Relaxed point defects in Sc8ZrN6 (R-3)

Each is one defect in a periodic cell, named by the atoms that it adds and removes. Nearby atoms may have rearranged, and its site needn't be the most stable one. Unless it was free, the lattice is the bulk crystal's, which may come from another functional.

One interstitial H atom (HN30Sc40Zr5), relaxed in r2SCAN with the lattice free:
76
Lattice="0.001 9.6608 -0.0101 5.5724 -3.228 7.9188 13.9348 4.8318 -0.0068" pbc="T T T"
N 1.863 -0.001 1.317
N 4.646 1.612 1.316
N 1.86 3.217 1.314
N 7.434 3.221 1.325
N 4.65 4.829 1.313
N 10.221 4.83 1.324
N 1.86 6.442 1.311
N 7.434 6.439 1.322
N 13.009 6.443 1.31
N 4.645 8.048 1.309
N 10.22 8.049 1.309
N 7.436 9.66 1.309
N 13.013 9.661 1.307
N 10.22 11.273 1.307
N 13.007 12.878 1.304
Sc 14.873 12.87 2.447
Sc 3.702 0.001 2.463
Sc 6.51 1.62 2.462
Sc 3.721 3.206 2.459
Sc 9.307 3.194 2.457
Sc 6.473 4.832 2.455
Sc 12.067 4.833 2.459
Sc 3.722 6.454 2.455
Sc 9.308 6.467 2.453
Sc 14.873 6.453 2.453
Sc 6.509 8.038 2.455
Sc 12.089 8.041 2.454
Sc 9.279 9.662 2.454
Sc 14.854 9.663 2.451
Sc 12.091 11.281 2.451
H 8.361 4.823 3.938
Sc 4.635 -1.611 5.404
Sc 7.425 -0.024 5.402
Sc 4.653 1.594 5.402
Sc 10.233 1.597 5.4
Sc 7.42 3.208 5.403
Sc 13.003 3.218 5.401
Sc 4.637 4.805 5.397
Sc 10.226 4.806 5.404
Sc 15.783 4.807 5.398
Sc 7.437 6.437 5.399
Sc 13.021 6.429 5.395
Sc 10.214 8.05 5.393
Sc 15.787 8.05 5.395
Sc 13 9.638 5.395
Sc 15.806 11.258 5.392
N 6.504 -1.619 6.548
N 9.291 -0.015 6.546
N 6.497 1.597 6.544
N 12.075 1.598 6.548
N 9.291 3.213 6.538
N 14.863 3.21 6.546
N 6.505 4.814 6.535
N 12.078 4.815 6.542
N 17.651 4.816 6.541
N 9.285 6.427 6.533
N 14.858 6.429 6.541
N 12.079 8.041 6.541
N 17.651 8.042 6.539
N 14.863 9.648 6.54
N 17.646 11.26 6.536
Sc 8.362 -1.622 7.889
Sc 5.575 -0.011 7.891
Sc 11.147 -0.01 7.892
Zr 8.363 1.602 7.885
Zr 13.935 1.6 7.898
Sc 5.575 3.211 7.884
Sc 11.147 3.209 7.887
Sc 16.721 3.211 7.888
Sc 8.361 4.82 7.88
Sc 13.934 4.82 7.889
Zr 5.576 6.429 7.882
Zr 11.146 6.43 7.882
Zr 16.72 6.43 7.885
Sc 13.935 8.041 7.884
Sc 16.722 9.651 7.882
